Relaxed structures from a DFT study of Mo on Al's site in Al2O3 (R-3c)

They can include metastable forms and reference structures, such as a clean host or a free molecule. Learned potentials proposed many of the starting structures, and made any amorphous part.

A periodic cell (Al75MoO114, charge +1, net moment 2 μB), relaxed in HSE06:
190
Lattice="4.7529 10.9763 -4.3267 7.1293 -9.6043 -4.3267 -11.8822 -1.372 -4.3267" pbc="T T T"
O -0.729 -1.485 -11.899
O 1.648 0.114 -11.901
O -0.921 1.373 -11.9
Al -0.003 -0.001 -11.061
Al 0.002 -2.744 -10.575
Al -2.379 1.372 -10.575
Al 2.376 1.372 -10.58
O -1.644 -5.369 -9.732
O -3.829 -4.117 -9.736
O 0.922 -4.115 -9.732
O -1.648 -2.854 -9.737
O 3.105 -2.856 -9.736
O -4.028 -1.261 -9.738
O 0.726 -1.259 -9.739
O 5.481 -1.261 -9.737
O -1.457 0 -9.737
O 3.297 0.001 -9.738
O -4.028 1.259 -9.734
O 0.727 1.26 -9.738
O 5.48 1.26 -9.739
O -1.651 2.856 -9.736
O 3.103 2.856 -9.738
O -3.831 4.112 -9.732
O 0.922 4.117 -9.739
O -1.649 5.375 -9.732
Al -4.757 -5.482 -8.888
Al 0.003 -5.481 -8.886
Al -2.379 -1.373 -8.899
Al 2.376 -1.375 -8.911
Al 7.131 -1.372 -8.899
Al -4.75 2.744 -8.89
Al -0.004 2.746 -8.911
Al 4.755 2.747 -8.911
Al -2.374 6.854 -8.886
Al -4.754 -8.228 -8.398
Al -2.377 -4.116 -8.412
Al 2.374 -4.116 -8.413
Al -4.744 0.007 -8.411
Al -0.013 -0.002 -8.424
Al 4.76 -0.009 -8.424
Al 9.505 0 -8.412
Al -2.377 4.118 -8.413
Al 2.38 4.128 -8.424
Al -4.757 8.23 -8.398
O -0.923 -9.605 -7.574
O -3.103 -8.344 -7.574
O -5.484 -6.748 -7.566
O -0.729 -6.749 -7.573
O -3.299 -5.486 -7.572
O 1.454 -5.486 -7.569
O -5.484 -4.229 -7.571
O -0.73 -4.229 -7.571
O 4.019 -4.224 -7.57
O -3.102 -2.634 -7.574
O 1.642 -2.632 -7.573
O 6.401 -2.631 -7.575
O -5.655 -1.383 -7.574
O -0.923 -1.371 -7.572
O 3.829 -1.376 -7.578
O 8.584 -1.369 -7.574
O -3.104 -0.112 -7.575
O 1.645 -0.117 -7.585
O 6.4 -0.112 -7.572
O -5.469 1.491 -7.566
O -0.731 1.488 -7.578
O 4.031 1.484 -7.585
O 8.779 1.484 -7.571
O -3.293 2.747 -7.57
O 6.211 2.739 -7.573
O 1.451 2.75 -7.585
O -5.478 4.005 -7.568
O -0.725 4.01 -7.573
O 4.029 4.006 -7.578
O 8.776 4.003 -7.569
O -7.855 5.598 -7.571
O -3.103 5.6 -7.569
O 1.649 5.6 -7.572
O -5.674 6.858 -7.566
O -0.922 6.862 -7.571
O -3.105 8.121 -7.573
Al 2.376 1.372 -6.843
Al -7.13 -6.862 -6.728
Al -2.378 -6.857 -6.734
Al 2.374 -6.859 -6.728
Al -4.744 -2.755 -6.729
Al -0.011 -2.747 -6.732
Al 4.755 -2.746 -6.735
Al 9.51 -2.729 -6.729
Al -7.094 1.417 -6.695
Al -2.381 1.371 -6.735
Al 7.136 1.365 -6.732
Al -4.752 5.49 -6.728
Al 0.001 5.499 -6.732
Al 4.753 5.492 -6.735
Al -2.375 9.604 -6.734
Al -2.387 -1.378 -6.259
Al 2.369 -1.403 -6.275
Al 7.139 -1.377 -6.259
Al -0.024 2.766 -6.275
Al 4.783 2.754 -6.275
Al 2.375 6.873 -6.259
Al 2.375 -9.601 -6.248
Al -4.755 -5.49 -6.248
Al 0 -5.486 -6.248
Al 4.736 -5.478 -6.246
Al -7.101 -1.38 -6.222
Al -9.513 2.774 -6.222
Al -4.737 2.753 -6.246
Al 7.128 6.842 -6.246
Al -2.376 6.859 -6.248
O 3.148 0.091 -5.456
O 0.879 1.344 -5.456
O 3.1 2.682 -5.456
O 3.102 -8.119 -5.405
O 0.921 -6.858 -5.41
O 5.663 -6.858 -5.405
O -1.649 -5.598 -5.41
O 3.099 -5.599 -5.405
O 7.847 -5.595 -5.394
O -8.775 -4.014 -5.405
O -4.025 -4.006 -5.41
O 0.726 -4.002 -5.407
O 5.476 -4.005 -5.405
O -6.205 -2.752 -5.405
O -1.456 -2.741 -5.411
O 3.296 -2.744 -5.406
O -8.774 -1.482 -5.419
O -4.028 -1.486 -5.409
O 0.73 -1.479 -5.404
O 5.494 -1.5 -5.416
O -6.394 0.118 -5.394
O -1.671 0.108 -5.416
O -8.589 1.376 -5.419
O -3.832 1.376 -5.405
O 5.668 1.372 -5.404
O -6.396 2.641 -5.405
O -1.649 2.633 -5.407
O -4.023 4.232 -5.405
O 0.73 4.224 -5.404
O 5.48 4.228 -5.406
O -1.454 5.488 -5.407
O 3.304 5.509 -5.416
O 0.729 6.747 -5.411
O 5.483 6.746 -5.405
O 3.103 8.347 -5.409
O 0.918 9.605 -5.41
Al 4.745 -8.232 -4.56
Al -2.378 -4.114 -4.572
Al 2.373 -4.119 -4.564
Al -9.506 0 -4.562
Al -4.747 0.001 -4.561
Al -0.07 -0.04 -4.573
Al 4.822 -0.039 -4.573
Al -2.379 4.12 -4.564
Al 2.375 4.197 -4.573
Al 4.749 8.227 -4.561
Al 2.377 -6.861 -4.086
Al 0 -2.756 -4.084
Al 4.75 -2.757 -4.086
Al -4.754 -2.744 -4.086
Al -7.126 1.371 -4.071
Al -2.388 1.381 -4.086
Mo 2.376 1.372 -4.078
Al -0.012 5.494 -4.084
Al 4.765 5.493 -4.086
O 4.028 -1.249 -3.253
O -0.721 1.252 -3.253
O 3.82 4.114 -3.253
O 1.648 -5.382 -3.243
O -0.923 -4.117 -3.248
O 3.829 -4.119 -3.241
O -3.108 -2.857 -3.247
O 1.648 -2.869 -3.239
O -5.48 -1.26 -3.245
O -0.747 -1.271 -3.247
O 1.419 -0.091 -3.203
O -3.298 0.004 -3.244
O -5.48 1.263 -3.24
O 4.122 1.275 -3.203
O -3.106 2.859 -3.241
O 1.587 2.933 -3.203
O -0.934 4.123 -3.239
O 1.648 5.399 -3.247
Al -2.392 -1.375 -2.402
Al 2.397 -1.425 -2.368
Al -0.058 2.753 -2.368
Al -0.023 -0.02 -1.896
O 0.921 -1.382 -1.067
O -1.659 -0.11 -1.078
O 0.726 1.48 -1.092

A periodic cell (Al75MoO114, net moment 3 μB), relaxed in HSE06:
190
Lattice="4.7529 10.9763 -4.3267 7.1293 -9.6043 -4.3267 -11.8822 -1.372 -4.3267" pbc="T T T"
O -0.732 -1.485 -11.893
O 1.647 0.114 -11.902
O -0.921 1.374 -11.9
Al -0.002 -0.001 -11.06
Al 0.004 -2.744 -10.573
Al -2.377 1.373 -10.576
Al 2.376 1.372 -10.586
O -1.647 -5.371 -9.73
O -3.83 -4.11 -9.729
O 0.921 -4.117 -9.731
O -1.646 -2.854 -9.734
O 3.102 -2.858 -9.739
O -4.021 -1.259 -9.74
O 0.727 -1.26 -9.739
O 5.481 -1.26 -9.739
O -1.456 -0.001 -9.739
O 3.297 0 -9.743
O -4.022 1.261 -9.733
O 0.727 1.26 -9.743
O 5.48 1.261 -9.739
O -1.65 2.858 -9.739
O 3.103 2.856 -9.743
O -3.831 4.113 -9.732
O 0.92 4.116 -9.739
O -1.651 5.377 -9.731
Al -4.759 -5.478 -8.883
Al 0.001 -5.487 -8.889
Al -2.375 -1.372 -8.895
Al 2.377 -1.373 -8.906
Al 7.128 -1.37 -8.895
Al -4.748 2.743 -8.89
Al -0.002 2.743 -8.906
Al 4.752 2.746 -8.907
Al -2.377 6.858 -8.889
Al -4.752 -8.224 -8.405
Al -2.375 -4.118 -8.412
Al 2.373 -4.117 -8.413
Al -4.746 0.001 -8.409
Al -0.006 0.001 -8.419
Al 4.754 -0.005 -8.419
Al 9.506 0.002 -8.412
Al -2.376 4.119 -8.413
Al 2.379 4.12 -8.419
Al -4.761 8.23 -8.405
O -0.923 -9.606 -7.575
O -3.102 -8.344 -7.575
O -0.727 -6.75 -7.574
O -5.486 -6.748 -7.561
O -3.298 -5.484 -7.566
O 1.455 -5.488 -7.57
O -5.484 -4.233 -7.567
O -0.727 -4.23 -7.571
O 4.017 -4.225 -7.569
O -3.095 -2.636 -7.57
O 1.643 -2.635 -7.574
O 6.401 -2.629 -7.573
O -5.63 -1.399 -7.577
O -0.92 -1.371 -7.573
O 3.834 -1.387 -7.593
O 8.583 -1.362 -7.57
O -3.102 -0.113 -7.573
O 1.65 -0.118 -7.592
O 6.399 -0.111 -7.573
O -5.46 1.493 -7.565
O -0.743 1.489 -7.593
O 4.029 1.489 -7.592
O 8.779 1.486 -7.571
O -3.292 2.749 -7.57
O 1.448 2.746 -7.592
O 6.213 2.742 -7.574
O -5.478 4.006 -7.569
O -0.728 4.01 -7.574
O 4.037 4.014 -7.593
O 8.777 4.005 -7.57
O -7.852 5.6 -7.567
O -3.105 5.6 -7.57
O 1.648 5.598 -7.573
O -5.673 6.856 -7.561
O -0.924 6.86 -7.571
O -3.107 8.12 -7.574
Al 2.376 1.372 -6.789
Al -7.131 -6.861 -6.727
Al -2.377 -6.859 -6.733
Al 2.375 -6.859 -6.727
Al -4.74 -2.757 -6.728
Al -0.006 -2.746 -6.729
Al 4.755 -2.744 -6.732
Al 9.509 -2.726 -6.728
Al -7.1 1.398 -6.707
Al -2.379 1.37 -6.732
Al 7.134 1.369 -6.729
Al -4.752 5.488 -6.728
Al 0 5.494 -6.729
Al 4.751 5.491 -6.732
Al -2.376 9.604 -6.734
Al -2.382 -1.377 -6.252
Al 2.375 -1.397 -6.271
Al 7.135 -1.373 -6.252
Al -0.022 2.758 -6.272
Al 4.775 2.756 -6.272
Al 2.374 6.867 -6.252
Al 2.374 -9.6 -6.247
Al -4.756 -5.492 -6.247
Al 0 -5.489 -6.249
Al 4.742 -5.479 -6.247
Al -7.103 -1.369 -6.232
Al -4.74 2.749 -6.247
Al -9.523 2.767 -6.232
Al 7.126 6.846 -6.247
Al -2.378 6.86 -6.249
O 3.173 0.061 -5.487
O 0.841 1.337 -5.487
O 3.113 2.718 -5.487
O 3.105 -8.12 -5.404
O 0.923 -6.86 -5.412
O 5.665 -6.856 -5.405
O -1.65 -5.599 -5.412
O 3.1 -5.6 -5.405
O 7.843 -5.584 -5.376
O -8.778 -4.014 -5.405
O -4.026 -4.008 -5.407
O 0.725 -4.008 -5.406
O 5.476 -4.004 -5.404
O 3.296 -2.752 -5.41
O -6.205 -2.749 -5.403
O -1.458 -2.749 -5.413
O -8.778 -1.487 -5.416
O -4.022 -1.489 -5.402
O 0.726 -1.491 -5.411
O 5.494 -1.497 -5.411
O -6.382 0.115 -5.376
O -1.668 0.107 -5.411
O -8.583 1.375 -5.416
O -3.83 1.375 -5.404
O 5.68 1.375 -5.411
O -6.394 2.638 -5.405
O -1.656 2.637 -5.41
O -4.024 4.231 -5.406
O 0.722 4.232 -5.411
O 5.488 4.231 -5.41
O -1.459 5.491 -5.407
O 3.302 5.507 -5.411
O 5.482 6.745 -5.404
O 0.724 6.753 -5.413
O 3.097 8.343 -5.402
O 0.917 9.606 -5.408
Al 4.751 -8.231 -4.563
Al -2.378 -4.117 -4.568
Al 2.372 -4.12 -4.563
Al -9.506 0 -4.578
Al -4.742 -0.001 -4.557
Al -0.043 -0.032 -4.563
Al 4.801 -0.021 -4.563
Al -2.378 4.121 -4.563
Al 2.37 4.169 -4.563
Al 4.746 8.223 -4.557
Al 2.378 -6.862 -4.086
Al -0.003 -2.751 -4.082
Al 4.749 -2.75 -4.086
Al -4.756 -2.745 -4.085
Al -7.124 1.367 -4.078
Al -2.38 1.378 -4.086
Mo 2.376 1.372 -4.091
Al -0.005 5.494 -4.082
Al 4.759 5.488 -4.086
O -0.774 -1.285 -3.25
O 1.649 5.428 -3.251
O 1.649 -5.384 -3.243
O -0.925 -4.118 -3.246
O 3.83 -4.12 -3.242
O -3.113 -2.862 -3.243
O 1.645 -2.878 -3.238
O -5.478 -1.263 -3.239
O 4.026 -1.26 -3.248
O 1.363 -0.139 -3.192
O -3.301 0.005 -3.241
O -5.478 1.264 -3.234
O -0.729 1.259 -3.248
O 4.191 1.251 -3.192
O -3.107 2.858 -3.242
O 1.573 3.005 -3.192
O -0.94 4.13 -3.238
O 3.83 4.118 -3.248
Al -2.395 -1.378 -2.401
Al 2.383 -1.411 -2.381
Al -0.038 2.757 -2.381
Al -0.012 -0.025 -1.906
O -1.655 -0.113 -1.077
O 0.724 1.484 -1.089
O 0.913 -1.392 -1.049

A periodic cell (Al75MoO114, charge -1, net moment 2 μB), relaxed in HSE06:
190
Lattice="4.7529 10.9763 -4.3267 7.1293 -9.6043 -4.3267 -11.8822 -1.372 -4.3267" pbc="T T T"
O -0.734 -1.484 -11.89
O 1.646 0.114 -11.904
O -0.921 1.375 -11.901
Al 0 0.001 -11.058
Al 0.005 -2.743 -10.573
Al -2.374 1.373 -10.577
Al 2.376 1.372 -10.593
O -1.649 -5.37 -9.729
O -3.828 -4.107 -9.724
O 0.919 -4.119 -9.732
O -1.644 -2.852 -9.733
O 3.098 -2.859 -9.744
O -4.015 -1.259 -9.742
O 0.729 -1.261 -9.738
O 5.481 -1.258 -9.742
O -1.455 -0.002 -9.742
O 3.298 0.001 -9.747
O -4.017 1.263 -9.734
O 0.728 1.259 -9.747
O 5.479 1.262 -9.738
O -1.65 2.862 -9.744
O 3.102 2.856 -9.747
O -3.829 4.117 -9.734
O 0.92 4.115 -9.738
O -1.651 5.379 -9.732
Al -4.758 -5.478 -8.882
Al 0 -5.491 -8.892
Al -2.373 -1.369 -8.892
Al 2.379 -1.369 -8.903
Al 7.124 -1.37 -8.892
Al -4.747 2.744 -8.891
Al 0.001 2.74 -8.903
Al 4.748 2.745 -8.903
Al -2.38 6.862 -8.892
Al -4.75 -8.224 -8.413
Al -2.374 -4.119 -8.412
Al 2.373 -4.117 -8.416
Al -4.754 -0.004 -8.408
Al 0.004 0.006 -8.41
Al 4.745 0.001 -8.41
Al 9.506 0.004 -8.412
Al -2.377 4.119 -8.416
Al 2.379 4.109 -8.41
Al -4.763 8.231 -8.413
O -0.922 -9.607 -7.577
O -3.102 -8.343 -7.577
O -0.726 -6.75 -7.574
O -5.485 -6.749 -7.56
O -3.296 -5.483 -7.563
O 1.455 -5.489 -7.572
O -5.481 -4.237 -7.566
O -0.726 -4.23 -7.572
O 4.016 -4.228 -7.572
O -3.09 -2.638 -7.567
O 1.642 -2.641 -7.577
O 6.404 -2.631 -7.574
O -5.614 -1.411 -7.579
O -0.92 -1.369 -7.572
O 3.84 -1.408 -7.617
O 8.582 -1.357 -7.567
O -3.105 -0.115 -7.574
O 1.656 -0.119 -7.589
O 6.397 -0.112 -7.572
O -5.458 1.496 -7.567
O -0.764 1.494 -7.617
O 4.027 1.494 -7.589
O 8.778 1.487 -7.572
O 1.444 2.741 -7.589
O 6.219 2.743 -7.577
O -3.294 2.751 -7.572
O -5.478 4.009 -7.571
O -0.733 4.015 -7.577
O 4.051 4.03 -7.617
O 8.778 4.005 -7.572
O -7.849 5.605 -7.566
O -3.106 5.6 -7.572
O 1.65 5.596 -7.572
O -5.672 6.857 -7.56
O -0.925 6.859 -7.572
O -3.107 8.12 -7.574
Al -7.13 -6.861 -6.729
Al -2.377 -6.861 -6.731
Al 2.375 -6.859 -6.729
Al -4.737 -2.759 -6.728
Al -0.005 -2.746 -6.726
Al 4.758 -2.746 -6.733
Al 9.51 -2.723 -6.728
Al -7.115 1.383 -6.724
Al -2.382 1.368 -6.733
Al 2.376 1.372 -6.7
Al 7.133 1.369 -6.726
Al -4.753 5.488 -6.729
Al 0 5.493 -6.726
Al 4.751 5.494 -6.733
Al -2.378 9.604 -6.731
Al -0.001 -5.491 -6.25
Al 4.747 -5.484 -6.25
Al 2.379 -1.406 -6.276
Al -4.747 2.746 -6.25
Al -0.031 2.758 -6.276
Al 4.78 2.764 -6.276
Al -2.379 6.862 -6.25
Al 7.128 6.854 -6.25
Al 2.372 -9.6 -6.247
Al -4.755 -5.494 -6.247
Al -7.104 -1.364 -6.243
Al -2.38 -1.376 -6.248
Al 7.133 -1.373 -6.248
Al -9.527 2.763 -6.243
Al 2.374 6.865 -6.248
O 3.225 -0.008 -5.529
O 0.756 1.327 -5.529
O 3.146 2.797 -5.529
O 3.107 -8.121 -5.405
O 0.926 -6.863 -5.417
O 5.666 -6.856 -5.406
O -1.652 -5.6 -5.415
O 3.103 -5.603 -5.408
O 7.843 -5.578 -5.367
O -8.779 -4.013 -5.406
O -4.026 -4.011 -5.406
O 0.725 -4.014 -5.407
O 5.48 -4.008 -5.406
O -1.46 -2.754 -5.416
O 3.298 -2.769 -5.417
O -6.204 -2.748 -5.403
O -8.777 -1.493 -5.413
O -4.02 -1.492 -5.397
O 0.723 -1.501 -5.415
O 5.501 -1.503 -5.406
O -6.377 0.113 -5.367
O -1.677 0.104 -5.406
O -8.578 1.378 -5.413
O -3.835 1.374 -5.406
O 5.69 1.377 -5.415
O -6.395 2.636 -5.406
O -1.671 2.643 -5.417
O -4.028 4.23 -5.408
O 0.714 4.239 -5.415
O 5.5 4.241 -5.417
O -1.463 5.495 -5.407
O 3.304 5.516 -5.406
O 0.721 6.757 -5.416
O 5.483 6.75 -5.406
O 3.094 8.343 -5.397
O 0.915 9.607 -5.406
Al 4.755 -8.231 -4.566
Al -2.376 -4.121 -4.565
Al 2.373 -4.122 -4.564
Al -9.506 0 -4.601
Al -4.742 -0.001 -4.555
Al -0.021 -0.016 -4.559
Al 4.776 -0.01 -4.559
Al -2.381 4.122 -4.564
Al 2.373 4.142 -4.559
Al 4.745 8.223 -4.555
Mo 2.376 1.372 -4.17
Al 2.378 -6.862 -4.089
Al -4.757 -2.746 -4.085
Al -0.003 -2.741 -4.082
Al 4.75 -2.747 -4.09
Al -7.124 1.365 -4.087
Al -2.378 1.375 -4.09
Al 0.003 5.489 -4.082
Al 4.755 5.488 -4.09
O -0.793 -1.293 -3.252
O 1.652 5.449 -3.252
O 1.653 -5.383 -3.246
O -0.925 -4.114 -3.247
O 3.834 -4.121 -3.244
O -3.117 -2.865 -3.241
O 1.647 -2.882 -3.24
O -5.478 -1.265 -3.236
O 4.031 -1.272 -3.243
O 1.333 -0.163 -3.191
O -3.307 0.005 -3.239
O 4.226 1.237 -3.191
O -5.48 1.264 -3.233
O -0.742 1.261 -3.243
O -3.11 2.856 -3.244
O 1.568 3.042 -3.191
O -0.944 4.13 -3.24
O 3.838 4.128 -3.243
Al -2.398 -1.378 -2.401
Al 2.378 -1.39 -2.398
Al -0.018 2.751 -2.397
Al -0.006 -0.027 -1.916
O -1.655 -0.114 -1.076
O 0.718 1.487 -1.087
O 0.908 -1.395 -1.041

A periodic cell (Al75MoO114, charge -1, net moment 2 μB), relaxed in HSE06:
190
Lattice="4.7529 10.9763 -4.3267 7.1293 -9.6043 -4.3267 -11.8822 -1.372 -4.3267" pbc="T T T"
O -0.734 -1.485 -11.89
O 1.646 0.113 -11.905
O -0.923 1.376 -11.898
Al -0.001 0 -11.061
Al 0.005 -2.744 -10.575
Al -2.375 1.374 -10.576
Al 2.376 1.371 -10.595
O 3.3 -0.002 -9.754
O 3.104 2.856 -9.753
O -1.649 -5.367 -9.726
O -3.832 -4.102 -9.72
O 0.92 -4.119 -9.733
O -1.644 -2.851 -9.733
O 3.1 -2.86 -9.745
O -4.017 -1.259 -9.741
O 0.728 -1.262 -9.742
O 5.484 -1.261 -9.745
O -1.455 -0.001 -9.74
O -4.018 1.262 -9.734
O 0.727 1.258 -9.75
O 5.485 1.259 -9.75
O -1.65 2.86 -9.738
O -3.831 4.117 -9.734
O 0.92 4.116 -9.739
O -1.652 5.38 -9.729
Al -4.763 -5.47 -8.876
Al 0 -5.489 -8.892
Al -2.374 -1.369 -8.891
Al 2.38 -1.371 -8.908
Al 7.128 -1.375 -8.893
Al -4.749 2.744 -8.891
Al 0.003 2.741 -8.904
Al 4.753 2.742 -8.915
Al -2.381 6.862 -8.893
Al -4.752 -8.218 -8.406
Al -2.375 -4.117 -8.411
Al 2.374 -4.117 -8.417
Al -4.755 -0.004 -8.409
Al 0.003 0.003 -8.416
Al 4.754 -0.007 -8.424
Al 9.506 0.003 -8.413
Al -2.374 4.118 -8.413
Al 2.383 4.111 -8.415
Al -4.764 8.23 -8.418
O -0.923 -9.608 -7.579
O -3.102 -8.343 -7.573
O -5.49 -6.746 -7.551
O -0.726 -6.749 -7.575
O -3.297 -5.478 -7.558
O 1.456 -5.488 -7.574
O -5.484 -4.233 -7.565
O -0.725 -4.229 -7.572
O 4.014 -4.226 -7.572
O -3.09 -2.635 -7.567
O 1.642 -2.64 -7.578
O 6.403 -2.631 -7.574
O -5.621 -1.407 -7.579
O -0.918 -1.37 -7.573
O 3.84 -1.404 -7.618
O 8.581 -1.355 -7.567
O -3.102 -0.113 -7.573
O 1.655 -0.119 -7.602
O 6.4 -0.112 -7.576
O -5.457 1.495 -7.566
O -0.75 1.489 -7.605
O 4.041 1.488 -7.618
O 8.779 1.487 -7.572
O 1.449 2.738 -7.602
O 6.223 2.741 -7.582
O -3.291 2.751 -7.571
O -5.482 4.006 -7.573
O -0.728 4.01 -7.576
O 4.056 4.027 -7.625
O 8.777 4.006 -7.57
O -7.85 5.603 -7.566
O -3.106 5.598 -7.573
O 1.65 5.592 -7.572
O -5.672 6.855 -7.562
O -0.925 6.856 -7.572
O -3.107 8.119 -7.578
Al -7.134 -6.859 -6.726
Al -2.378 -6.858 -6.732
Al 2.376 -6.859 -6.732
Al -4.737 -2.755 -6.729
Al -0.004 -2.745 -6.726
Al 4.755 -2.744 -6.736
Al 9.509 -2.72 -6.728
Al -7.111 1.394 -6.717
Al -2.375 1.37 -6.732
Al 2.402 1.368 -6.747
Al 7.135 1.367 -6.728
Al -4.754 5.486 -6.731
Al 0.001 5.489 -6.723
Al 4.75 5.488 -6.734
Al -2.376 9.603 -6.739
Al 2.376 -9.602 -6.251
Al -0.001 -5.489 -6.251
Al 2.375 -1.399 -6.275
Al -4.743 2.746 -6.251
Al -0.014 2.751 -6.273
Al 4.786 2.758 -6.289
Al -2.377 6.858 -6.252
Al 7.124 6.855 -6.251
Al -4.757 -5.493 -6.244
Al 4.745 -5.479 -6.25
Al -7.101 -1.365 -6.245
Al -2.375 -1.373 -6.246
Al 7.13 -1.372 -6.248
Al -9.543 2.774 -6.232
Al 2.376 6.852 -6.242
O 3.141 2.76 -5.573
O 3.195 0.027 -5.544
O 0.829 1.337 -5.511
O 3.108 -8.121 -5.407
O 0.928 -6.863 -5.421
O 5.661 -6.853 -5.402
O -1.651 -5.599 -5.415
O 3.102 -5.601 -5.408
O -8.78 -4.01 -5.41
O -4.027 -4.009 -5.405
O 0.724 -4.012 -5.408
O 5.475 -4.002 -5.404
O -1.46 -2.754 -5.415
O 3.295 -2.762 -5.417
O -6.204 -2.747 -5.404
O -8.778 -1.487 -5.419
O -4.018 -1.49 -5.4
O 0.724 -1.497 -5.414
O 5.491 -1.495 -5.411
O -6.378 0.114 -5.37
O -1.66 0.108 -5.407
O -8.581 1.382 -5.411
O -3.83 1.373 -5.406
O 5.687 1.375 -5.419
O -6.393 2.638 -5.407
O -1.658 2.639 -5.415
O -4.025 4.229 -5.409
O 0.718 4.229 -5.41
O 5.498 4.233 -5.419
O -1.46 5.491 -5.408
O 3.3 5.495 -5.404
O 5.48 6.745 -5.407
O 0.722 6.751 -5.414
O 3.093 8.337 -5.397
O 0.916 9.604 -5.408
O 7.834 -5.569 -5.344
Al 4.753 -8.231 -4.564
Al -2.377 -4.121 -4.563
Al 2.371 -4.12 -4.564
Al -9.51 0.003 -4.595
Al -4.742 -0.002 -4.558
Al 4.759 -0.004 -4.573
Al -2.376 4.12 -4.563
Al 2.371 4.083 -4.555
Al 4.745 8.22 -4.556
Al -0.006 -0.012 -4.55
Al 2.379 -6.861 -4.091
Al -4.756 -2.749 -4.086
Al -0.007 -2.742 -4.08
Al 4.747 -2.743 -4.091
Al -7.126 1.365 -4.086
Al -2.377 1.373 -4.089
Mo 2.393 1.406 -4.116
Al 0.012 5.484 -4.075
Al 4.745 5.482 -4.093
O -0.795 -1.297 -3.252
O 4.028 -1.266 -3.251
O 1.652 -5.384 -3.246
O -0.925 -4.119 -3.245
O 3.832 -4.118 -3.244
O -3.117 -2.87 -3.24
O 1.645 -2.881 -3.241
O -5.477 -1.267 -3.242
O 1.321 -0.156 -3.177
O -3.306 0.001 -3.241
O 4.223 1.247 -3.188
O -5.479 1.264 -3.237
O -0.747 1.261 -3.241
O -3.111 2.856 -3.246
O -0.949 4.132 -3.235
O 3.833 4.117 -3.248
O 1.652 5.455 -3.244
O 1.539 3.065 -3.147
Al -2.398 -1.385 -2.402
Al 2.374 -1.385 -2.407
Al -0.032 2.747 -2.384
Al -0.011 -0.027 -1.91
O -1.658 -0.116 -1.074
O 0.711 1.488 -1.076
O 0.907 -1.397 -1.039
